Relaxed surfaces of K2C2O3H2 (Cmcm)

Miller indices refer to the conventional cell with roughly a = 18.4 Å, b = 10.6 Å, c = 7.5 Å. A slab's termination, or an adsorbate's site, needn't be the most stable one. Unless it was free, the lattice is the bulk crystal's, which may come from another functional.

A (310) slab (24 C, 24 H, 24 K and 36 O atoms), relaxed in r2SCAN+rVV10 with the first 34 atoms held:
108
Lattice="7.3999 0 0 0 18.8247 0 0 0 28.1644" pbc="T T F"
C 1.85 9.443 11.871
H 0.632 0.506 12.681
H 3.068 0.506 12.681
H 5.55 0.506 12.697
O 5.55 5.178 13.035
O 5.55 13.661 13.016
O 1.85 3.187 13.197
O 1.85 5.424 13.175
K 0.007 7.338 13.186
K 3.693 7.338 13.186
O 1.85 9.413 13.174
K 0 11.504 13.231
K 3.7 11.504 13.231
O 1.85 13.454 13.249
O 1.85 15.692 13.167
C 1.85 4.318 13.839
C 1.85 14.589 13.861
C 5.55 5.175 14.325
C 5.55 13.729 14.303
O 5.55 14.864 14.915
K 0 16.814 14.933
K 3.7 16.814 14.933
O 5.55 0.08 14.99
K 3.707 2.155 14.979
K 7.393 2.155 14.979
O 5.55 4.069 14.989
O 5.55 6.306 14.967
O 5.55 12.626 14.998
O 1.85 4.316 15.129
O 1.85 14.657 15.148
H 1.85 8.987 15.467
H 4.332 8.988 15.483
H 6.767 8.988 15.483
C 5.55 0.05 16.293
O 2.28 11.7 8.444
O 1.142 7.12 8.454
K 3.032 8.838 8.955
C 1.766 6.219 9.118
C 1.712 12.625 9.125
O 3.063 6.206 9.18
K 6.106 6.816 9.333
K 0.405 10.06 9.265
O 0.421 12.669 9.252
K 4.707 11.963 9.393
O 5.386 9.384 9.703
O 2.441 13.525 9.736
O 1.088 5.305 9.767
H 1.851 18.129 10.158
H 4.32 17.946 10.279
H 6.782 17.976 10.258
H 5.545 1.16 11.047
C 5.484 9.385 11.002
H 0.582 1.205 11.071
H 3.129 1.208 11.081
K 3.3 4.618 11.158
O 1.619 8.364 11.218
K 0.314 14.269 11.23
C 1.852 18.322 11.238
O 2.08 10.559 11.275
C 4.316 18.273 11.327
C 6.786 18.275 11.314
K 3.653 14.692 11.527
C 5.552 0.232 11.635
C 0.614 0.251 11.614
C 3.088 0.251 11.616
K 7.382 4.066 11.57
O 5.485 8.266 11.632
O 5.604 10.508 11.622
H 1.847 17.351 11.742
H 6.803 17.347 11.903
H 4.308 17.364 11.945
H 0.605 10.98 16.165
H 3.099 10.982 16.167
O 1.702 0.86 16.449
H 5.549 10.992 16.378
C 1.851 9.296 16.521
C 4.314 9.275 16.543
C 6.787 9.274 16.543
K 3.659 5.591 16.592
K 7.186 5.333 16.804
C 0.615 10.087 16.808
C 3.086 10.089 16.809
K 7.163 13.634 16.79
K 3.847 13.689 16.802
O 2.069 17.486 16.766
C 5.551 10.035 16.905
O 6.28 18.032 16.928
O 4.837 0.89 16.965
H 4.273 8.342 17.121
H 6.832 8.337 17.113
H 1.849 8.391 17.147
C 1.892 18.68 17.229
H 0.616 10.442 17.846
H 3.085 10.442 17.847
O 5.494 15.39 17.777
H 5.55 10.263 17.976
O 5.058 4.544 18.266
O 1.899 0.02 18.521
K 3.07 2.441 18.521
O 7.091 3.657 18.631
K 0.267 16.665 18.706
K 4.222 17.466 18.703
K 6.944 1.141 18.798
C 5.814 3.686 18.891
O 5.51 13.479 18.923
C 5.542 14.761 18.948
O 5.296 2.843 19.699
O 5.659 15.478 19.998

A (310) slab (36 C, 36 H, 36 K and 54 O atoms), relaxed in r2SCAN+rVV10 with the first 50 atoms held:
162
Lattice="7.3999 0 0 0 18.8247 0 0 0 33.5511" pbc="T T F"
O 5.55 14.864 14.915
K 0 16.814 14.933
K 3.7 16.814 14.933
O 5.55 0.08 14.99
K 3.707 2.155 14.979
K 7.393 2.155 14.979
O 5.55 4.069 14.989
O 5.55 6.306 14.967
O 5.55 12.626 14.998
O 1.85 4.316 15.129
O 1.85 14.657 15.148
H 1.85 8.987 15.467
H 4.332 8.988 15.483
H 6.767 8.988 15.483
C 5.55 0.05 16.293
H 0.632 10.862 16.547
H 3.068 10.862 16.547
H 5.55 10.876 16.539
C 1.85 9.108 16.557
C 4.322 9.134 16.572
C 6.778 9.134 16.572
O 1.85 17.829 16.597
O 1.85 1.251 16.656
K 0.007 5.306 16.767
K 3.693 5.306 16.767
K 3.707 13.68 16.784
K 7.393 13.68 16.784
O 5.55 17.735 16.895
O 5.55 1.157 16.954
H 1.85 8.111 17.012
H 4.332 8.124 17.004
H 6.767 8.124 17.004
C 0.622 9.852 16.979
C 3.078 9.852 16.979
C 5.55 9.878 16.994
C 1.85 0.112 17.258
H 0.632 9.999 18.068
H 3.068 9.999 18.068
H 5.55 9.999 18.084
O 5.55 4.33 18.403
O 5.55 14.671 18.422
O 1.85 0.081 18.561
K 0 2.173 18.618
K 3.7 2.173 18.618
O 1.85 4.122 18.636
O 1.85 6.36 18.554
O 1.85 12.68 18.584
O 1.85 14.918 18.562
K 0.007 16.831 18.572
K 3.693 16.831 18.572
O 3.169 11.374 8.412
K 1.048 9.858 8.633
O 1.959 7.241 8.724
O 1.237 12.463 8.757
K 5.615 12.171 8.899
C 2.514 12.366 8.924
C 2.409 6.348 9.521
O 3.15 13.245 9.642
K 3.663 9.035 9.688
O 6.167 9.673 9.781
O 1.631 5.382 9.927
K 6.964 7.182 9.942
O 3.633 6.402 9.971
H 3.169 17.953 10.344
H 5.665 17.82 10.418
H 0.736 17.949 10.353
C 6.035 9.969 11.037
H 4.456 1.042 11.213
K 0.834 13.162 11.208
H 6.871 1.034 11.262
H 1.945 1.084 11.357
K 3.567 4.271 11.385
O 1.477 8.468 11.351
O 2 10.642 11.438
O 6.2 11.177 11.43
C 0.729 18.143 11.432
C 3.187 18.162 11.421
K 0.143 4.15 11.509
C 5.655 18.121 11.473
K 4.048 14.508 11.612
C 1.954 0.087 11.816
C 4.426 0.096 11.774
C 6.891 0.073 11.799
O 5.668 9.041 11.873
H 0.749 17.162 11.921
H 3.171 17.191 11.929
C 1.799 9.519 12.023
H 5.648 17.194 12.064
K 3.719 7.325 12.75
H 4.432 0.357 12.838
H 1.959 0.268 12.901
H 6.881 0.311 12.87
O 5.612 5.174 13.023
K 4.054 11.316 13.088
O 6.065 13.674 13.082
O 2.096 15.517 13.104
O 1.875 3.188 13.202
O 1.836 5.427 13.184
O 1.96 9.419 13.319
K 0.047 7.465 13.377
O 2.324 13.308 13.424
K 0.247 11.447 13.69
C 1.857 4.326 13.85
C 2.08 14.487 13.893
C 5.568 5.181 14.326
C 5.718 13.73 14.317
C 1.907 5.262 19.25
C 1.909 13.806 19.222
C 5.531 4.441 19.676
C 5.577 14.706 19.701
O 5.533 5.59 20.244
K 3.758 7.605 20.158
O 5.535 15.874 20.3
O 5.512 3.347 20.396
K 3.879 11.578 20.425
O 5.648 13.64 20.412
O 2.028 5.308 20.538
O 2.033 13.826 20.517
O 5.693 9.42 20.849
K 0.107 7.324 20.972
K 0.223 11.869 21.025
H 1.667 1.29 21.275
H 0.394 18.01 21.327
H 2.925 18.022 21.324
H 6.52 1.32 21.395
H 4.175 1.361 21.458
H 5.347 17.95 21.472
K 0.124 3.913 21.965
K 0.008 15.134 22.021
C 5.901 9.761 22.081
O 2.19 10.334 22.142
K 3.859 14.933 22.093
C 1.656 0.673 22.185
K 4.124 4.632 22.237
C 0.42 18.654 22.218
C 2.89 18.653 22.224
C 4.125 0.67 22.309
C 6.583 0.669 22.276
C 5.354 18.639 22.326
O 2.538 8.125 22.435
O 5.494 10.902 22.516
O 6.558 8.974 22.876
C 2.432 9.33 22.905
H 1.654 1.353 23.048
O 6.495 5.934 23.135
H 0.455 17.994 23.095
H 2.844 17.98 23.091
H 4.095 1.296 23.209
H 6.61 1.331 23.151
H 5.367 18.015 23.229
O 0.238 13.328 23.737
O 5.574 14.216 23.696
O 5.903 4.013 24.111
C 6.174 5.259 24.234
K 4.665 7.811 24.206
O 2.558 9.502 24.192
K 3.828 11.963 24.205
C 6.434 13.41 24.243
K 0.733 7.438 24.444
K 0.265 10.872 24.406
O 6.09 12.672 25.226
O 6.121 5.909 25.334

A (131) slab (48 C, 48 H, 48 K and 72 O atoms), relaxed in r2SCAN+rVV10 with the first 132 atoms held:
216
Lattice="13.0711 0 0 4.054 17.852 0 0 0 31.972" pbc="T T F"
K 7.086 2.405 12.065
C 4.369 5.532 12.135
C 12.17 6.259 12.13
O 13.06 16.201 12.286
C 5.421 6.572 12.357
K 11.368 9.737 12.418
K 3.991 15.674 12.41
H 3.32 3.053 12.461
O 13.244 5.606 12.477
O 9.761 3.221 12.609
O 4.474 12.854 12.734
H 2.057 4.264 12.768
H 6.321 6.103 12.772
O 7.959 15.365 12.807
O 11.688 7.146 12.932
K 10.081 0.63 13.123
O 8.206 4.76 13.064
H 5.059 7.314 13.08
K 8.442 12.544 13.13
C 2.957 3.794 13.183
O 12.444 12.018 13.254
C 9.28 4.107 13.41
C 4.01 4.835 13.406
H 1.908 1.325 13.549
K 14.364 7.962 13.476
O 8.861 9.844 13.597
O 10.847 13.55 13.643
K 9.045 17.665 13.673
H 4.903 4.371 13.846
H 0.665 2.518 13.852
C 4.992 13.145 13.878
K 9.265 7.135 14.032
C 11.91 12.917 14.009
K 14.975 13.093 14.012
H 3.66 5.564 14.149
O 3.81 8.977 14.134
O 7.423 0.823 14.211
C 1.57 2.069 14.283
O 6.054 12.551 14.304
C 2.619 3.114 14.473
O 9.838 4.36 14.545
O 15.261 10.484 14.452
O 4.433 14.058 14.622
H 4.584 17.471 14.607
K 6.339 9.943 14.744
C 9.404 10.118 14.747
K 12.049 15.9 14.725
H 12.358 0.812 14.91
H 3.524 2.666 14.904
C 3.251 9.89 14.878
K 12.269 5.37 15.083
O 10.468 9.486 15.113
H 2.281 3.858 15.207
O 12.453 13.192 15.159
C 7.981 1.076 15.346
K 6.95 15.074 15.281
C 0.18 0.348 15.351
O 8.871 11.018 15.502
C 1.232 1.389 15.573
K 7.179 4.554 15.633
K 12.873 10.491 15.626
O 9.054 0.423 15.692
H 16.256 15.722 15.677
O 9.626 15.889 15.824
O 13.356 7.671 15.95
H 2.132 0.919 15.988
O 3.769 10.181 16.022
H 14.993 16.933 15.984
O 7.499 1.963 16.148
H 0.87 2.13 16.295
K 4.252 7.361 16.346
K 9.946 13.298 16.339
O 8.071 17.429 16.28
C 15.893 16.463 16.399
O 8.254 6.834 16.47
C 9.144 16.776 16.626
C 16.946 17.504 16.621
K 10.175 2.778 16.691
O 4.672 4.66 16.813
H 14.844 13.994 16.765
O 6.658 8.366 16.859
K 4.856 12.482 16.889
C 13.874 7.962 17.094
H 13.601 15.186 17.068
H 4.768 17.04 17.062
K 5.076 1.952 17.247
C 7.721 7.734 17.225
K 10.786 7.909 17.228
H 12.541 0.381 17.365
O 12.692 3.794 17.35
O 7.287 13.492 17.427
O 1.864 7.368 17.52
C 14.506 14.738 17.499
O 11.071 5.301 17.668
C 15.555 15.783 17.689
O 13.315 8.875 17.838
H 13.466 12.288 17.823
O 9.703 17.029 17.761
K 7.86 10.717 17.94
K 2.15 4.759 17.96
C 5.215 4.935 17.963
C 12.133 4.707 18.094
H 12.222 13.481 18.126
H 16.46 15.334 18.12
K 8.08 0.187 18.299
O 6.278 4.302 18.329
O 8.264 8.008 18.375
H 15.217 16.527 18.423
K 2.761 9.89 18.497
C 13.115 13.017 18.566
C 7.845 13.745 18.562
O 4.681 5.834 18.718
K 8.683 5.308 18.842
C 14.168 14.058 18.789
K 7.044 17.222 18.849
H 12.066 10.538 18.892
O 8.919 13.092 18.908
O 5.437 10.706 19.04
O 9.166 2.487 19.165
O 12.651 4.998 19.238
H 10.804 11.749 19.2
H 15.068 13.588 19.204
O 7.364 14.631 19.363
O 3.881 12.246 19.495
H 13.805 14.799 19.511
K 13.134 2.178 19.562
K 5.757 8.115 19.554
C 11.704 11.28 19.615
O 4.065 1.651 19.686
C 4.955 11.593 19.842
C 12.756 12.32 19.837
K 10.04 15.447 19.907
H 7.968 11.075 8.256
H 9.374 10.063 8.463
H 10.474 12.252 8.562
C 8.797 10.849 8.959
K 15.347 15.121 9.096
C 9.594 12.06 9.164
O 15.887 12.697 9.214
H 7.698 8.414 9.303
H 6.304 9.48 9.477
O 4.327 11.072 9.489
C 3.119 11.497 9.597
H 9.195 12.856 9.787
K 12.597 17.613 9.876
C 7.211 9.125 9.979
O 8.72 17.337 9.951
K 5.482 13.301 10.082
O 16.633 17.094 10.083
C 8.142 10.303 10.236
O 15.296 10.76 10.171
H 6.182 6.581 10.342
O 10.87 0.66 10.444
O 13.001 15.067 10.362
K 2.126 0.076 10.511
H 4.901 7.738 10.61
H 7.589 11.115 10.726
K 13.51 12.489 10.675
C 5.177 0.247 10.826
C 12.016 0.171 10.782
H 8.922 10.003 10.944
O 11.596 6.006 11.031
O 7.88 13.99 11.047
C 5.8 7.305 11.07
O 6.416 0.057 11.21
K 11.873 3.345 11.184
C 6.843 8.394 11.265
K 10.328 15.223 11.305
O 4.501 1.187 11.414
H 4.715 4.795 11.399
O 6.25 15.485 11.367
C 13.563 15.308 11.519
H 3.467 5.98 11.695
H 7.749 7.958 11.7
C 7.359 14.959 11.732
O 12.609 0.606 11.856
K 4.031 10.344 11.945
O 14.617 14.646 11.853
H 6.494 9.126 12.009
H 9.936 9.254 19.655
O 2.433 3.118 20.124
K 12.864 7.72 20.138
C 9.695 2.758 20.302
H 13.657 11.872 20.279
C 3.54 2.544 20.439
K 6.637 2.67 20.387
O 4.635 17.167 20.379
K 4.991 14.474 20.498
O 12.566 16.514 20.496
H 12.412 13.06 20.574
O 10.793 2.19 20.681
C 10.103 9.626 20.665
C 11.26 10.552 20.888
O 5.575 11.891 20.928
K 15.073 17.354 20.963
O 10.837 17.827 21.001
O 9.13 3.617 21.104
K 8.12 11.859 21.116
K 3.364 5.407 21.161
C 12.048 17.426 21.249
H 12.138 10.053 21.347
H 9.885 8.894 21.442
C 5.008 17.85 21.425
O 4.136 2.874 21.556
K 11.656 4.677 21.6
H 11.026 11.324 21.649
O 6.229 17.799 21.825
O 1.68 7.124 21.852
O 13.164 0.757 22.024
K 4.593 0.381 22.145
O 8.669 0.105 22.205
C 13.866 6.346 22.382
O 12.662 6.754 22.557
O 14.175 5.102 22.652
K 1.738 2.681 22.788
K 9.898 1.997 23.111

A (131) slab (48 C, 48 H, 48 K and 72 O atoms), relaxed in r2SCAN+rVV10 with the first 132 atoms held:
216
Lattice="13.0711 0 0 4.054 17.852 0 0 0 31.972" pbc="T T F"
K 7.086 2.405 12.065
C 4.369 5.532 12.135
C 12.17 6.259 12.13
O 13.06 16.201 12.286
C 5.421 6.572 12.357
K 11.368 9.737 12.418
K 3.991 15.674 12.41
H 3.32 3.053 12.461
O 13.244 5.606 12.477
O 9.761 3.221 12.609
O 4.474 12.854 12.734
H 2.057 4.264 12.768
H 6.321 6.103 12.772
O 7.959 15.365 12.807
O 11.688 7.146 12.932
K 10.081 0.63 13.123
O 8.206 4.76 13.064
H 5.059 7.314 13.08
K 8.442 12.544 13.13
C 2.957 3.794 13.183
O 12.444 12.018 13.254
C 9.28 4.107 13.41
C 4.01 4.835 13.406
H 1.908 1.325 13.549
K 14.364 7.962 13.476
O 8.861 9.844 13.597
O 10.847 13.55 13.643
K 9.045 17.665 13.673
H 4.903 4.371 13.846
H 0.665 2.518 13.852
C 4.992 13.145 13.878
K 9.265 7.135 14.032
C 11.91 12.917 14.009
K 14.975 13.093 14.012
H 3.66 5.564 14.149
O 3.81 8.977 14.134
O 7.423 0.823 14.211
C 1.57 2.069 14.283
O 6.054 12.551 14.304
C 2.619 3.114 14.473
O 9.838 4.36 14.545
O 15.261 10.484 14.452
O 4.433 14.058 14.622
H 4.584 17.471 14.607
K 6.339 9.943 14.744
C 9.404 10.118 14.747
K 12.049 15.9 14.725
H 12.358 0.812 14.91
H 3.524 2.666 14.904
C 3.251 9.89 14.878
K 12.269 5.37 15.083
O 10.468 9.486 15.113
H 2.281 3.858 15.207
O 12.453 13.192 15.159
C 7.981 1.076 15.346
K 6.95 15.074 15.281
C 0.18 0.348 15.351
O 8.871 11.018 15.502
C 1.232 1.389 15.573
K 7.179 4.554 15.633
K 12.873 10.491 15.626
O 9.054 0.423 15.692
H 16.256 15.722 15.677
O 9.626 15.889 15.824
O 13.356 7.671 15.95
H 2.132 0.919 15.988
O 3.769 10.181 16.022
H 14.993 16.933 15.984
O 7.499 1.963 16.148
H 0.87 2.13 16.295
K 4.252 7.361 16.346
K 9.946 13.298 16.339
O 8.071 17.429 16.28
C 15.893 16.463 16.399
O 8.254 6.834 16.47
C 9.144 16.776 16.626
C 16.946 17.504 16.621
K 10.175 2.778 16.691
O 4.672 4.66 16.813
H 14.844 13.994 16.765
O 6.658 8.366 16.859
K 4.856 12.482 16.889
C 13.874 7.962 17.094
H 13.601 15.186 17.068
H 4.768 17.04 17.062
K 5.076 1.952 17.247
C 7.721 7.734 17.225
K 10.786 7.909 17.228
H 12.541 0.381 17.365
O 12.692 3.794 17.35
O 7.287 13.492 17.427
O 1.864 7.368 17.52
C 14.506 14.738 17.499
O 11.071 5.301 17.668
C 15.555 15.783 17.689
O 13.315 8.875 17.838
H 13.466 12.288 17.823
O 9.703 17.029 17.761
K 7.86 10.717 17.94
K 2.15 4.759 17.96
C 5.215 4.935 17.963
C 12.133 4.707 18.094
H 12.222 13.481 18.126
H 16.46 15.334 18.12
K 8.08 0.187 18.299
O 6.278 4.302 18.329
O 8.264 8.008 18.375
H 15.217 16.527 18.423
K 2.761 9.89 18.497
C 13.115 13.017 18.566
C 7.845 13.745 18.562
O 4.681 5.834 18.718
K 8.683 5.308 18.842
C 14.168 14.058 18.789
K 7.044 17.222 18.849
H 12.066 10.538 18.892
O 8.919 13.092 18.908
O 5.437 10.706 19.04
O 9.166 2.487 19.165
O 12.651 4.998 19.238
H 10.804 11.749 19.2
H 15.068 13.588 19.204
O 7.364 14.631 19.363
O 3.881 12.246 19.495
H 13.805 14.799 19.511
K 13.134 2.178 19.562
K 5.757 8.115 19.554
C 11.704 11.28 19.615
O 4.065 1.651 19.686
C 4.955 11.593 19.842
C 12.756 12.32 19.837
K 10.04 15.447 19.907
H 8.247 10.981 8.269
H 9.595 9.953 8.67
H 10.68 12.166 8.735
C 8.985 10.769 9.072
K 15.344 15.116 9.097
O 15.872 12.692 9.21
C 9.788 11.972 9.319
H 7.786 8.387 9.361
H 6.386 9.455 9.451
O 4.305 11.065 9.494
C 3.1 11.494 9.599
H 9.355 12.78 9.901
O 8.722 17.348 9.94
K 12.594 17.611 9.873
C 7.268 9.109 10.001
K 5.493 13.284 10.085
O 16.624 17.098 10.081
O 15.274 10.762 10.175
H 6.2 6.583 10.348
C 8.191 10.287 10.291
O 10.867 0.669 10.445
O 12.998 15.07 10.36
K 2.125 0.066 10.507
H 4.909 7.734 10.602
H 7.608 11.128 10.688
K 13.474 12.487 10.672
C 12.012 0.175 10.781
C 5.177 0.251 10.822
O 11.596 6.006 11.032
O 7.883 13.987 11.048
C 5.806 7.306 11.071
H 8.886 10.009 11.09
O 6.413 0.057 11.209
K 11.874 3.347 11.18
C 6.841 8.398 11.28
K 10.325 15.215 11.304
O 4.5 1.187 11.413
H 4.714 4.795 11.399
O 6.249 15.479 11.367
C 13.561 15.308 11.518
H 3.467 5.98 11.695
C 7.36 14.954 11.732
H 7.729 7.971 11.758
O 12.608 0.609 11.853
O 14.614 14.643 11.85
H 6.466 9.145 11.998
K 4.012 10.351 11.952
H 9.937 9.253 19.656
O 2.433 3.119 20.124
K 12.863 7.722 20.141
C 9.695 2.758 20.302
H 13.657 11.872 20.279
C 3.54 2.544 20.439
K 6.637 2.67 20.387
O 4.635 17.168 20.378
K 4.991 14.473 20.499
O 12.567 16.514 20.495
H 12.412 13.06 20.574
O 10.793 2.19 20.681
C 10.103 9.626 20.665
C 11.26 10.552 20.888
O 5.575 11.891 20.928
K 15.073 17.354 20.963
O 10.837 17.827 21.001
O 9.131 3.617 21.104
K 8.121 11.857 21.115
K 3.364 5.407 21.161
C 12.049 17.426 21.249
H 12.139 10.054 21.347
H 9.885 8.895 21.442
C 5.008 17.85 21.424
O 4.136 2.873 21.556
K 11.656 4.676 21.6
H 11.026 11.324 21.649
O 6.229 17.799 21.824
O 1.68 7.124 21.853
O 13.164 0.757 22.023
K 4.593 0.38 22.145
O 8.669 0.105 22.205
C 13.866 6.345 22.382
O 12.662 6.753 22.558
O 14.175 5.101 22.652
K 1.738 2.681 22.788
K 9.898 1.996 23.112

A (132) slab (60 C, 60 H, 60 K and 90 O atoms), relaxed in r2SCAN+rVV10 with the first 100 atoms held:
270
Lattice="13.0711 0 0 4.4599 22.3439 0 0 0 28.3694" pbc="T T F"
K 2.622 2.287 11.901
K 8.451 9.75 11.9
O 6.046 10.878 11.871
K 4.843 13.465 11.911
K 10.689 20.915 11.89
H 10.707 16.6 12.011
O 13.218 19.781 12.023
C 7.623 21.075 11.963
H 12.038 4.304 12.058
O 3.784 16.025 12.063
O 2.865 6.265 12.229
K 13.505 7.409 12.179
K 15.735 18.581 12.179
C 12.659 15.81 12.339
O 5.339 17.61 12.317
H 11.969 17.825 12.256
O 12.419 9.858 12.391
O 14.838 21.278 12.387
C 11.606 16.845 12.588
H 12.309 14.832 12.695
C 4.858 16.464 12.657
O 13.186 1.681 12.919
H 7.8 5.974 12.864
H 13.552 16.038 12.936
O 8.166 20.331 12.882
C 3.423 5.547 13.143
H 9.044 7.18 13.106
C 9.746 5.167 13.212
O 6.514 0.734 13.413
O 8.934 12.154 13.409
H 9.383 4.187 13.544
O 2.942 4.401 13.483
C 8.693 6.202 13.461
K 5.618 3.431 13.621
K 7.848 14.603 13.621
O 5.416 15.747 13.571
O 4.497 5.987 13.737
H 9.314 17.707 13.742
C 0.658 0.937 13.837
O 8.134 2.231 13.777
H 10.646 5.411 13.79
K 10.663 1.096 13.91
K 3.438 8.547 13.89
O 2.236 11.134 13.929
K 12.901 12.262 13.9
K 5.659 19.725 13.9
C 11.268 16.901 14.045
H 10.557 18.914 13.984
C 7.576 1.086 14.054
O 4.584 22.144 14.13
O 3.832 12.684 14.24
C 9.452 11.397 14.316
C 10.219 17.926 14.325
O 1.721 1.349 14.44
H 10.93 15.913 14.386
K 4.126 0.221 14.469
K 13.59 3.936 14.48
K 6.364 11.387 14.459
C 3.299 11.546 14.532
K 15.828 15.102 14.47
O 12.531 6.496 14.632
H 6.382 7.072 14.58
O 8.893 10.253 14.592
H 12.173 17.12 14.627
K 11.41 9.052 14.748
K 13.64 20.224 14.748
H 7.644 8.297 14.825
O 16.072 19.081 14.798
C 8.334 6.282 14.908
O 14.086 8.082 14.886
O 8.094 0.329 14.96
O 10.514 11.749 14.956
C 13.604 6.936 15.226
C 7.282 7.316 15.157
H 7.984 5.303 15.264
H 7.936 18.789 15.433
H 9.227 6.51 15.506
O 3.842 10.802 15.451
O 13.321 14.496 15.488
C 16.63 18.363 15.712
H 9.179 19.996 15.675
C 9.881 17.982 15.782
O 4.609 2.625 15.979
O 6.649 13.549 15.982
C 8.829 19.017 16.03
O 14.162 6.218 16.141
H 9.519 17.002 16.113
O 16.148 17.217 16.052
K 3.523 5.075 16.191
K 5.753 16.246 16.191
H 4.99 8.179 16.311
O 8.27 15.046 16.346
O 4.632 18.802 16.306
C 13.864 13.753 16.406
H 10.781 18.227 16.359
O 10.982 1.605 16.498
K 8.577 2.734 16.47
K 14.406 10.197 16.469
K 10.799 13.912 16.48
K 16.644 21.362 16.459
H 13.355 1.909 6.447
C 13.093 1.874 7.499
H 15.406 13.202 7.644
H 13.353 3.932 7.771
H 12.84 0.904 7.92
C 7.449 2.366 8.22
C 13.097 2.981 8.237
O 7.099 1.218 8.275
H 13.392 14.463 8.51
K 9.849 0.02 8.645
O 8.249 3.197 8.566
K 7.003 5.694 8.606
K 11.596 11.711 8.716
C 15.146 13.223 8.705
H 14.872 15.366 8.731
K 9.26 16.108 8.728
O 8.142 18.661 8.707
K 3.955 9.347 8.803
O 12.924 9.362 8.836
O 9.75 13.469 8.783
K 6.228 20.427 8.803
O 16.638 21.336 8.843
O 6.241 8.171 8.864
H 14.574 12.314 8.917
O 14.94 19.869 8.856
O 9.067 20.69 8.961
C 14.339 14.466 9.064
C 9.097 19.415 9.143
C 16.154 20.164 9.15
O 7.98 9.573 9.157
K 7.438 12.175 9.226
K 4.444 0.813 9.341
H 10.727 3.753 9.348
C 13.529 8.351 9.336
H 3.004 13.153 9.276
K 10.49 8.364 9.39
C 7.385 8.467 9.39
K 12.578 19.166 9.539
H 11.896 5.035 9.645
O 12.904 7.228 9.558
C 12.736 3.049 9.685
O 3.47 3.341 9.659
K 2.29 5.792 9.686
O 1.712 8.43 9.681
K 4.763 16.946 9.739
O 10.069 18.877 9.822
O 16.908 19.333 9.789
O 4.94 5.011 9.876
O 6.891 15.612 9.916
C 11.593 4.03 9.961
H 12.479 2.05 10.055
C 4.59 3.794 10.11
O 7.949 7.584 10.185
H 13.61 3.371 10.267
H 12.15 15.559 10.264
O 4.443 11.343 10.376
H 13.498 16.656 10.55
C 14.036 14.575 10.555
O 5.361 3.013 10.813
C 7.6 15.013 10.804
H 13.605 13.629 10.899
C 13.058 15.699 10.869
O 13.169 21.752 10.949
O 10.739 10.407 11.001
H 14.969 14.739 11.11
K 7.634 1.847 11.248
H 9.188 4.858 11.151
O 7.3 13.83 11.209
C 4.956 10.557 11.275
K 14.908 10.656 11.276
O 12.434 11.819 11.315
K 10.061 13.277 11.285
O 8.644 15.606 11.312
K 7.785 18.082 11.349
C 11.178 4.063 11.426
H 10.425 6.068 11.378
K 5.446 7.102 11.392
O 6.554 20.676 11.37
K 17.248 21.759 11.442
O 4.339 9.452 11.56
C 11.859 10.682 11.567
H 10.86 3.061 11.743
C 10.096 5.08 11.729
O 8.146 22.227 11.69
C 13.752 20.942 11.785
C 6.931 7.403 16.64
H 6.168 9.422 16.626
C 7.736 13.885 16.585
O 13.341 12.6 16.68
C 5.169 1.801 16.803
O 12.689 3.031 16.809
C 5.849 8.42 16.944
K 4.239 13.068 16.928
K 11.582 5.381 16.977
H 6.602 6.416 16.992
O 14.934 14.152 17
K 13.702 16.746 17.021
O 4.593 0.664 17.055
K 2.119 1.827 17.094
C 12.071 1.926 17.094
K 9.393 10.636 17.121
O 12.844 19.221 17.057
K 11.427 21.55 17.084
H 7.84 7.625 17.218
O 14.187 20.998 17.161
H 6.518 20.088 17.26
O 6.289 2.076 17.369
O 8.319 13.075 17.421
C 8.43 19.128 17.5
H 7.883 21.198 17.471
O 11.667 9.47 17.556
C 13.887 19.814 17.566
H 7.99 18.171 17.82
C 7.451 20.252 17.814
O 12.585 1.14 17.994
H 3.418 9.112 18.102
H 9.337 19.268 18.105
O 9.079 4.899 18.184
C 12.438 8.689 18.259
H 4.549 10.434 18.315
C 5.435 8.454 18.408
O 12.087 7.472 18.493
O 11.418 15.95 18.548
O 14.597 19.215 18.454
O 4.579 15.494 18.581
K 3.654 17.881 18.631
O 2.245 4.053 18.688
K 1.666 6.692 18.684
H 5.132 7.449 18.725
O 13.558 9.142 18.711
C 4.292 9.434 18.685
O 4.123 5.255 18.812
K 8.91 15.662 18.831
C 9.643 4.016 18.98
C 3.499 4.132 19.033
K 6.538 4.119 18.98
H 6.301 8.73 19.022
K 12.583 11.67 19.028
K 9.59 0.308 19.143
H 5.413 21.674 19.093
O 9.047 2.91 19.212
C 5.333 14.663 19.22
C 12.39 15.412 19.227
C 7.148 20.361 19.305
O 12.421 14.137 19.409
H 2.454 0.17 19.452
O 4.104 3.122 19.533
O 10.787 4.313 19.505
O 4.85 13.491 19.526
O 6.548 14.958 19.513
K 13.073 3.136 19.566
K 15.259 14.4 19.567
K 12.227 18.719 19.641
H 6.616 19.461 19.639
O 11.737 21.358 19.587
K 5.431 0.773 19.653
K 7.178 12.463 19.725
O 13.345 16.166 19.663
C 6.342 21.604 19.665
K 10.024 6.789 19.764
O 8.778 9.286 19.803
H 8.096 20.364 19.859
C 3.931 9.502 20.132
C 9.579 10.117 20.149
O 9.929 11.265 20.094
H 4.188 11.58 20.449
H 3.675 8.551 20.598
H 6.082 21.625 20.725
C 3.934 10.609 20.871
H 3.673 10.575 21.922
